Relaxed crystal structures

Nd6Zn5 (Immm), relaxed in r2SCAN+rVV10:
{"group": "Immm", "cell": {"a": 5.09, "b": 7.334, "c": 15.252}, "sites": [["Nd", "4g", 0, 0.2511, 0], ["Nd", "8l", 0, 0.2468, 0.3374], ["Zn", "2b", 0, 0.5, 0.5], ["Zn", "4i", 0, 0, 0.1697], ["Zn", "4j", 0.5, 0, 0.3247]]}

Nd2Zn2I (P63/mmc), relaxed in r2SCAN+rVV10:
{"group": "P6_3/mmc", "cell": {"a": 4.334, "c": 16.353}, "sites": [["Nd", "4f", "1/3", "2/3", 0.1374], ["I", "2a", 0, 0, 0], ["Zn", "2b", 0, 0, 0.25], ["Zn", "2d", "1/3", "2/3", 0.75]]}

Nd3Zn2Cl2 (I4/mmm), relaxed in r2SCAN+rVV10:
{"group": "I4/mmm", "cell": {"a": 3.75, "c": 23.392}, "sites": [["Nd", "2a", 0, 0, 0], ["Nd", "4e", 0, 0, 0.1516], ["Zn", "4e", 0, 0, 0.4331], ["Cl", "4e", 0, 0, 0.292]]}

Nd5Zn4Cl2 (I4/mmm), relaxed in r2SCAN+rVV10:
{"group": "I4/mmm", "cell": {"a": 3.722, "c": 37.938}, "sites": [["Nd", "2a", 0, 0, 0], ["Nd", "4e", 0, 0, 0.0931], ["Nd", "4e", 0, 0, 0.1882], ["Zn", "4e", 0, 0, 0.4513], ["Zn", "4e", 0, 0, 0.3643], ["Cl", "4e", 0, 0, 0.2765]]}

Nd5Zn4I (P4/mmm), relaxed in r2SCAN+rVV10:
{"group": "P4/mmm", "cell": {"a": 3.679, "c": 19.053}, "sites": [["Nd", "1a", 0, 0, 0], ["Zn", "2h", 0.5, 0.5, 0.0956], ["Nd", "2g", 0, 0, 0.1883], ["Zn", "2h", 0.5, 0.5, 0.2849], ["Nd", "2g", 0, 0, 0.3761], ["I", "1d", 0.5, 0.5, 0.5]]}
